Relaxed surfaces of Ta4W (I4/m)

Miller indices refer to the conventional cell with roughly a = 7.3 Å, c = 3.2 Å. A slab's termination, or an adsorbate's site, needn't be the most stable one. Unless it was free, the lattice is the bulk crystal's, which may come from another functional.

A (310) slab (24 Ta and 6 W atoms), relaxed in PBEsol:
30
Lattice="3.2377 0 0 1.6188 11.5316 0 0 0 26.541" pbc="T T F"
Ta 1.619 9.213 7.536
Ta 1.619 0.008 7.617
Ta 3.238 2.403 7.55
Ta 3.238 6.846 7.581
W 1.619 4.605 7.671
Ta 1.619 2.257 9.823
Ta 3.238 4.597 9.807
Ta 3.238 9.28 9.785
W 1.619 11.53 9.805
Ta 1.619 6.937 9.862
Ta 1.619 4.67 12.111
W 3.238 6.93 12.123
Ta 1.619 9.17 12.13
Ta 3.238 11.513 12.059
Ta 3.238 2.313 12.172
Ta 3.238 0.055 14.411
W 1.619 2.295 14.418
Ta 3.238 4.555 14.43
Ta 1.619 6.912 14.369
Ta 3.238 9.244 14.482
Ta 3.238 2.288 16.679
Ta 1.619 4.628 16.734
Ta 3.238 6.968 16.718
W 1.619 9.227 16.736
Ta 3.238 11.477 16.756
W 3.238 4.62 18.869
Ta 3.238 9.218 18.924
Ta 3.238 0.012 19.005
Ta 1.619 2.379 18.96
Ta 1.619 6.822 18.991

A (121) slab (24 Ta and 6 W atoms), relaxed in PBEsol:
30
Lattice="5.4052 0 0 1.4545 6.9329 0 0 0 26.4624" pbc="T T F"
Ta 0.978 2.148 7.527
Ta 3.971 0.649 7.585
Ta 3.496 3.483 7.55
W 5.867 4.836 7.619
Ta 2.845 6.246 7.573
Ta 2.406 1.391 9.793
Ta 4.916 2.729 9.822
Ta 1.952 4.194 9.76
Ta 4.447 5.543 9.774
W 6.857 6.932 9.784
Ta 2.92 6.273 12.044
Ta 3.985 0.678 12.062
W 0.972 2.064 12.084
Ta 3.362 3.455 12.109
Ta 5.883 4.792 12.12
Ta 2.431 1.401 14.342
Ta 4.952 2.738 14.354
W 1.937 4.13 14.378
Ta 4.329 5.516 14.401
Ta 1.444 6.853 14.418
Ta 3.398 3.464 16.64
Ta 3.867 0.651 16.688
Ta 0.957 1.999 16.702
Ta 5.909 4.803 16.669
W 2.911 6.195 16.678
W 2.447 1.358 18.844
Ta 4.818 2.711 18.912
Ta 1.931 4.045 18.935
Ta 4.344 5.545 18.877
Ta 1.518 6.88 18.89

A (110) slab (12 Ta and 3 W atoms), relaxed in PBEsol:
15
Lattice="3.2377 0 0 1.6188 5.1571 0 0 0 29.225" pbc="T T F"
Ta 3.238 0.855 7.615
Ta 1.619 3.047 8.387
W 3.238 5.118 9.455
Ta 3.238 1.994 10.453
Ta 1.619 4.098 11.478
Ta 1.619 1.019 12.599
Ta 3.238 3.145 13.591
W 0 0 14.613
Ta 1.619 2.012 15.634
Ta 3.238 4.138 16.626
Ta 3.238 1.059 17.747
Ta 1.619 3.163 18.772
W 1.619 0.039 19.77
Ta 3.238 2.11 20.838
Ta 1.619 4.302 21.61

A (210) slab (28 Ta and 7 W atoms), relaxed in PBEsol:
35
Lattice="3.2377 0 0 0 16.3081 0 0 0 25.8759" pbc="T T F"
Ta 0 15.042 7.73
Ta 1.619 1.054 7.845
W 0 3.212 8.235
Ta 1.619 5.415 8.436
Ta 0 7.74 8.682
Ta 1.619 10.044 9.036
Ta 0 12.391 9.289
W 1.619 14.675 9.742
Ta 0 0.608 10.091
Ta 1.619 2.901 10.382
Ta 0 5.203 10.71
Ta 1.619 7.539 10.915
W 0 9.793 11.219
Ta 1.619 12.002 11.571
Ta 0 14.316 11.97
Ta 1.619 0.322 12.423
Ta 0 2.652 12.671
W 1.619 4.892 12.938
Ta 0 7.132 13.204
Ta 1.619 9.463 13.453
Ta 0 11.777 13.906
Ta 1.619 14.091 14.305
W 0 16.3 14.657
Ta 1.619 2.246 14.961
Ta 0 4.582 15.165
Ta 1.619 6.884 15.494
Ta 0 9.177 15.784
W 1.619 11.418 16.134
Ta 0 13.702 16.587
Ta 1.619 16.049 16.84
Ta 0 2.045 17.194
Ta 1.619 4.37 17.439
W 0 6.573 17.641
Ta 1.619 8.731 18.03
Ta 0 11.051 18.146

A (100) slab (16 Ta and 4 W atoms), relaxed in PBEsol with the first 8 atoms held:
20
Lattice="3.2377 0 0 0 7.2932 0 0 0 28.6759" pbc="T T F"
W 0 0 11.791
Ta 1.619 5.151 12.485
Ta 0 2.953 13.295
Ta 1.619 0.694 13.933
Ta 0 5.789 14.743
W 1.619 3.647 15.437
Ta 0 1.505 16.131
Ta 1.619 6.599 16.942
Ta 0 5.726 7.635
W 1.619 3.716 8.234
Ta 0 1.58 8.781
Ta 1.619 6.6 9.639
Ta 0 4.34 10.315
Ta 1.619 2.131 11.059
Ta 0 4.352 17.603
Ta 1.619 2.172 18.4
W 0 7.28 19.06
Ta 1.619 5.086 19.819
Ta 0 2.86 20.553
Ta 1.619 0.627 21.001

A (231) slab (24 Ta and 6 W atoms), relaxed in PBEsol:
30
Lattice="5.4052 0 0 2.4241 9.2862 0 0 0 24.7568" pbc="T T F"
Ta 4.536 4.195 7.689
Ta 1.894 2.956 7.949
W 4.908 1.634 8.232
Ta 2.551 0.289 8.484
Ta 2.468 8.31 8.738
Ta 5.438 6.868 9.127
Ta 2.889 5.542 9.423
W 5.888 4.168 9.86
Ta 3.481 2.816 10.161
Ta 0.99 1.475 10.481
Ta 3.953 0.078 10.89
Ta 3.868 8.068 11.172
W 6.865 6.741 11.482
Ta 4.467 5.402 11.834
Ta 1.963 4.075 12.158
Ta 4.897 2.642 12.599
Ta 2.393 1.315 12.923
W 2.418 9.262 13.275
Ta 5.416 7.936 13.584
Ta 2.907 6.64 13.867
Ta 5.87 5.242 14.276
Ta 3.379 3.901 14.596
W 0.972 2.549 14.897
Ta 3.971 1.175 15.334
Ta 3.846 9.135 15.63
Ta 6.815 7.694 16.019
Ta 4.309 6.428 16.273
W 1.952 5.083 16.525
Ta 4.966 3.761 16.808
Ta 2.323 2.522 17.068
